Relaxed structures: Cmcm KCuO2(010) on P-3m1 La2O3(0001)

4 cells of KCuO2(010) on 7 of La2O3(0001), with [101] along [1-100]; the film is strained by +2.4% and −2.0% in the plane and −0.1% along its normal. The learned potential PET-MAD placed the film on the substrate, for up to three pairs of terminations. DFT then relaxed up to 6 Å on each side of the interface, with the rest of the substrate held and the rest of the film rigid, and the same atoms of each slab alone.

The interface (32 Cu, 32 K, 42 La and 127 O atoms), relaxed in r2SCAN+rVV10:
233
Lattice="0 6.7967 0 -13.7343 -3.3984 0 0 0 53.76" pbc="T T F"
O -9.812 -1.136 6.671
O -5.888 -1.136 6.671
O -11.774 2.262 6.671
O -7.85 2.262 6.671
O -3.925 2.262 6.671
O -0.001 2.262 6.671
O -1.963 5.66 6.671
La -11.775 -2.271 7.299
La -9.813 1.127 7.299
La -5.889 1.127 7.299
La -1.965 1.127 7.299
La -7.851 4.525 7.299
La -3.927 4.525 7.299
La -0.003 4.525 7.299
O -13.732 -3.392 8.834
O -11.77 0.007 8.834
O -7.846 0.007 8.834
O -3.922 0.007 8.834
O -9.808 3.405 8.834
O -5.883 3.405 8.834
O -1.959 3.405 8.834
La -9.813 -1.135 10.328
La -5.889 -1.135 10.328
La -11.775 2.263 10.328
La -7.851 2.263 10.328
La -3.927 2.263 10.328
La -0.003 2.263 10.328
La -1.965 5.662 10.328
O -11.77 -2.265 11.002
O -13.732 1.134 11.002
O -9.808 1.134 11.002
O -5.884 1.134 11.002
O -1.96 1.134 11.002
O -7.846 4.532 11.002
O -3.922 4.532 11.002
O -9.81 -1.133 12.767
O -5.886 -1.133 12.767
O -11.772 2.266 12.767
O -7.848 2.266 12.767
O -3.924 2.266 12.767
O 0 2.266 12.767
O -1.962 5.664 12.767
La -11.772 -2.266 13.426
La -9.81 1.133 13.426
La -5.886 1.133 13.426
La -1.962 1.133 13.426
La -7.848 4.531 13.426
La -3.924 4.531 13.426
La 0 4.531 13.426
O -11.772 0 14.916
O -7.848 0 14.916
O -3.924 0 14.916
O 0 0 14.916
O -9.81 3.398 14.916
O -5.886 3.398 14.916
O -1.962 3.398 14.916
La -9.81 -1.133 16.407
La -5.886 -1.133 16.407
La -11.772 2.266 16.407
La -7.848 2.266 16.407
La -3.924 2.266 16.407
La 0 2.266 16.407
La -1.962 5.664 16.407
O -11.772 -2.266 17.065
O -9.81 1.133 17.065
O -5.886 1.133 17.065
O -1.962 1.133 17.065
O -7.848 4.531 17.065
O -3.924 4.531 17.065
O 0 4.531 17.065
O -9.796 -1.145 18.838
O -11.77 2.265 18.847
O -7.843 2.277 18.843
O -3.928 2.271 18.813
O -1.957 5.666 18.814
O -13.729 -1.151 18.93
O -5.915 -1.119 18.864
La -11.719 -2.278 19.506
La -9.793 1.122 19.532
La -2.019 1.115 19.494
La -5.878 1.157 19.513
La -7.852 4.516 19.532
La -3.933 4.542 19.502
La -0.009 4.55 19.479
O -3.92 0.003 20.907
O -11.704 0.009 20.991
O -7.865 0.07 21.04
O -9.803 3.357 20.991
O -5.832 3.422 20.972
O -2.041 3.437 20.971
O -0.028 6.694 20.985
La -0.007 2.213 22.251
La -5.874 -1.068 22.407
La -11.822 2.21 22.449
La -3.902 2.386 22.539
La -1.917 5.662 22.492
La -7.854 2.222 22.564
La -9.848 -1.159 22.662
O -11.833 -2.307 23
O -1.955 1.157 23.029
O -0.014 4.404 23.031
O -5.821 1.17 23.06
O -7.816 4.529 23.077
O -3.929 4.656 23.097
O -9.847 1.133 23.18
K -3.641 0.092 25.492
K -0.248 2.688 25.569
K -6.97 4.356 25.642
K -10.45 1.803 25.715
O -11.4 -0.54 26.444
O -1.112 0.292 26.445
O -7.898 2.05 26.424
O -2.778 2.403 26.448
O -9.535 4.186 26.425
O -6.11 -0.101 26.465
O -13.034 1.571 26.458
O -4.469 4.608 26.487
Cu -10.468 -1.582 27.606
Cu -7.018 0.976 27.613
Cu -3.612 3.502 27.639
Cu -0.196 6.042 27.621
Cu -5.292 -1.141 27.727
Cu -12.216 0.514 27.7
Cu -1.935 1.349 27.689
Cu -8.72 3.117 27.673
O -7.862 2.024 28.847
O -9.615 4.179 28.846
O -11.31 -0.56 28.862
O -6.21 -0.064 28.878
O -1.023 0.295 28.862
O -13.084 1.608 28.87
O -2.791 2.439 28.87
O -4.416 4.563 28.893
K -12.195 -2.867 29.968
K -8.751 -0.303 29.973
K -5.319 2.24 29.986
K -1.891 4.773 29.982
K -5.321 -1.162 31.121
K -12.188 0.537 31.121
K -1.887 1.387 31.121
K -8.754 3.086 31.121
O -13.069 -1.786 32.224
O -7.869 -1.388 32.223
O -9.635 0.763 32.224
O -4.436 1.161 32.223
O -11.303 2.86 32.223
O -6.202 3.312 32.224
O -1.002 3.71 32.223
O -2.768 5.861 32.224
Cu -12.188 -2.863 33.41
Cu -8.754 -0.314 33.41
Cu -5.321 2.235 33.41
Cu -1.887 4.783 33.41
Cu -3.603 0.111 33.47
Cu -10.47 1.81 33.47
Cu -0.17 2.66 33.47
Cu -7.037 4.359 33.47
O -13.023 -1.815 34.657
O -7.921 -1.363 34.656
O -9.589 0.734 34.657
O -4.487 1.185 34.656
O -11.355 2.885 34.656
O -6.156 3.282 34.657
O -1.054 3.734 34.656
O -2.722 5.831 34.657
K -10.472 -1.588 35.76
K -7.038 0.961 35.76
K -3.605 3.509 35.76
K -0.171 6.058 35.76
K -3.604 0.112 36.913
K -10.471 1.811 36.913
K -0.17 2.661 36.913
K -7.037 4.36 36.913
O -11.352 -0.511 38.016
O -6.153 -0.114 38.015
O -1.051 0.338 38.016
O -13.02 1.586 38.015
O -7.919 2.037 38.016
O -2.719 2.435 38.015
O -9.586 4.134 38.015
O -4.485 4.586 38.016
Cu -10.471 -1.589 39.202
Cu -7.037 0.96 39.202
Cu -3.604 3.509 39.202
Cu -0.17 6.058 39.202
Cu -5.32 -1.163 39.262
Cu -12.187 0.536 39.262
Cu -1.886 1.385 39.262
Cu -8.754 3.084 39.262
O -11.306 -0.541 40.449
O -6.204 -0.089 40.449
O -1.005 0.309 40.449
O -13.071 1.61 40.449
O -7.872 2.008 40.449
O -2.771 2.46 40.449
O -9.638 4.159 40.449
O -4.439 4.557 40.449
K -12.189 -2.863 41.552
K -8.755 -0.314 41.552
K -5.321 2.235 41.552
K -1.888 4.784 41.552
K -5.315 -1.164 42.696
K -12.182 0.535 42.696
K -1.882 1.385 42.696
K -8.749 3.084 42.696
O -13.082 -1.788 43.795
O -7.859 -1.386 43.795
O -9.648 0.76 43.795
O -4.426 1.162 43.795
O -11.293 2.862 43.795
O -6.215 3.309 43.795
O -0.992 3.711 43.795
O -2.781 5.858 43.795
Cu -12.189 -2.863 44.965
Cu -8.755 -0.314 44.965
Cu -3.603 0.112 45.042
Cu -10.47 1.811 45.042
Cu -5.322 2.235 44.965
Cu -0.17 2.661 45.042
Cu -7.037 4.36 45.042
Cu -1.888 4.784 44.965
O -13.01 -1.809 46.213
O -7.933 -1.368 46.213
O -9.576 0.74 46.213
O -4.5 1.181 46.213
O -11.367 2.88 46.213
O -6.143 3.289 46.213
O -1.066 3.73 46.213
O -2.709 5.837 46.213
K -10.473 -1.586 47.146
K -7.039 0.963 47.146
K -3.606 3.512 47.146
K -0.172 6.061 47.146

The strained slab of Cmcm KCuO2(010) alone (32 Cu, 32 K and 64 O atoms), relaxed in r2SCAN+rVV10:
128
Lattice="0 6.7967 0 -13.7343 -3.3984 0 0 0 35.84" pbc="T T F"
K -3.595 0.118 7.109
K -10.462 1.817 7.109
K -0.162 2.666 7.109
K -7.029 4.366 7.109
O -11.356 -0.515 8.046
O -6.13 -0.106 8.045
O -1.055 0.335 8.046
O -12.998 1.593 8.045
O -7.922 2.034 8.046
O -2.697 2.442 8.045
O -9.564 4.141 8.045
O -4.488 4.583 8.046
Cu -10.459 -1.585 9.215
Cu -7.026 0.964 9.215
Cu -3.592 3.513 9.215
Cu -0.159 6.061 9.215
Cu -5.31 -1.161 9.292
Cu -12.177 0.538 9.292
Cu -1.876 1.387 9.292
Cu -8.743 3.087 9.292
O -11.283 -0.535 10.463
O -6.202 -0.086 10.462
O -0.982 0.315 10.463
O -13.069 1.613 10.462
O -7.849 2.014 10.463
O -2.768 2.463 10.462
O -9.636 4.162 10.462
O -4.415 4.562 10.463
K -12.176 -2.858 11.561
K -8.742 -0.31 11.561
K -5.309 2.239 11.561
K -1.875 4.788 11.561
K -5.309 -1.159 12.706
K -12.176 0.54 12.706
K -1.875 1.39 12.706
K -8.742 3.089 12.706
O -13.057 -1.783 13.809
O -7.858 -1.385 13.808
O -9.624 0.766 13.809
O -4.424 1.164 13.808
O -11.291 2.863 13.808
O -6.19 3.315 13.809
O -0.99 3.713 13.808
O -2.756 5.864 13.809
Cu -12.176 -2.86 14.995
Cu -8.742 -0.311 14.995
Cu -5.309 2.238 14.995
Cu -1.875 4.786 14.995
Cu -3.591 0.114 15.055
Cu -10.459 1.813 15.055
Cu -0.158 2.663 15.055
Cu -7.025 4.362 15.055
O -13.011 -1.812 16.242
O -7.909 -1.36 16.241
O -9.577 0.737 16.242
O -4.476 1.188 16.241
O -11.343 2.888 16.241
O -6.144 3.285 16.242
O -1.042 3.737 16.241
O -2.71 5.834 16.242
K -10.46 -1.585 17.345
K -7.026 0.964 17.345
K -3.593 3.512 17.345
K -0.159 6.061 17.345
K -3.592 0.115 18.498
K -10.459 1.814 18.498
K -0.159 2.664 18.498
K -7.026 4.363 18.498
O -11.34 -0.508 19.601
O -6.141 -0.11 19.6
O -1.04 0.341 19.601
O -13.008 1.589 19.6
O -7.907 2.04 19.601
O -2.707 2.438 19.6
O -9.574 4.137 19.6
O -4.473 4.589 19.601
Cu -10.459 -1.586 20.787
Cu -5.308 -1.161 20.847
Cu -12.175 0.539 20.847
Cu -7.026 0.963 20.787
Cu -1.875 1.388 20.847
Cu -8.742 3.087 20.847
Cu -3.592 3.512 20.787
Cu -0.158 6.061 20.787
O -11.294 -0.538 22.034
O -6.192 -0.086 22.033
O -0.993 0.312 22.034
O -13.06 1.613 22.033
O -7.861 2.011 22.034
O -2.759 2.463 22.033
O -9.626 4.162 22.033
O -4.427 4.56 22.034
K -12.177 -2.86 23.137
K -8.743 -0.311 23.137
K -5.31 2.238 23.137
K -1.876 4.787 23.137
K -5.303 -1.161 24.281
K -12.171 0.538 24.281
K -1.87 1.388 24.281
K -8.737 3.087 24.281
O -13.07 -1.785 25.38
O -7.848 -1.383 25.38
O -9.636 0.763 25.38
O -4.414 1.165 25.38
O -11.281 2.865 25.38
O -6.203 3.312 25.38
O -0.981 3.714 25.38
O -2.769 5.861 25.38
Cu -12.177 -2.86 26.55
Cu -8.743 -0.311 26.55
Cu -3.591 0.115 26.627
Cu -10.459 1.814 26.627
Cu -5.31 2.238 26.55
Cu -0.158 2.664 26.627
Cu -7.025 4.363 26.627
Cu -1.876 4.787 26.55
O -12.998 -1.806 27.797
O -7.922 -1.365 27.797
O -9.565 0.743 27.797
O -4.488 1.184 27.797
O -11.355 2.883 27.797
O -6.131 3.292 27.797
O -1.054 3.733 27.797
O -2.697 5.84 27.797
K -10.461 -1.583 28.731
K -7.027 0.966 28.731
K -3.594 3.515 28.731
K -0.16 6.064 28.731
